Computed properties of Na2PbCuBr6 (Fm-3m)

This crystal was modelled from Cs2PbCuBr6 (Fm-3m; itself a randomly generated crystal) by replacing Cs by Na.

We optimised the atoms and lattice with plane-wave r2SCAN in VASP, keeping the symmetry. For comparison we relaxed it with PBEsol (VASP) and the machine-learned potential PET-OMat-S.

Computing times, on virtual CPUs of a shared server
Method | k-points | One run
r2SCAN (VASP) | 5×5×5 | not given
r2SCAN (GPAW) | 5×5×5 | 9.4 min on 8 CPUs
PBEsol (VASP) | 5×5×5 | not given
PET-OMat-S | n/a | under 1 s on 1 CPU
One run is the wall time to compute the 10-atom cell from scratch, at fixed geometry with those k-points, plus any analysis of its bands, orbitals and charges, which differs between methods.

A machine-learned potential finds that this structure, once disturbed, distorts and gains at least 117 meV per atom. The density of states is a broadened average over interpolated bands, and can be 20% or more from the value at the Fermi level itself. The orbitals' densities at the program's own Fermi level add up to more than the r2SCAN density of states. Two such values in three are over 10% too low, and some by half. The formation energy's elemental references include the Br2 molecule.

The crystal is cubic (Fm-3m). Its primitive cell in POSCAR format:
Na2PbCuBr6
1.0
0 5.4277 5.4277
5.4277 0 5.4277
5.4277 5.4277 0
Cu Br Na Pb
1 6 2 1
Direct
0 0 0
0.7641 0.2359 0.2359
0.7641 0.7641 0.2359
0.2359 0.7641 0.2359
0.2359 0.2359 0.7641
0.7641 0.2359 0.7641
0.2359 0.7641 0.7641
0.25 0.25 0.25
0.75 0.75 0.75
0.5 0.5 0.5

Method | Formation energy (eV/atom) | Volume per atom (Å³) | Density of states at E_F (states/eV per atom)
r2SCAN | −1.087 | 31.98 | 0.19
PBEsol | −0.954 | 30.92 | 0.18
PET-OMat-S | −0.961 | 32.86 | n/a

It has no band gap in r2SCAN, and the states at the Fermi level are mainly Cu d and Br p.

At 0 K, PET-OMat-S finds it unstable, with imaginary vibration at the zone centre (down to 78i cm⁻¹).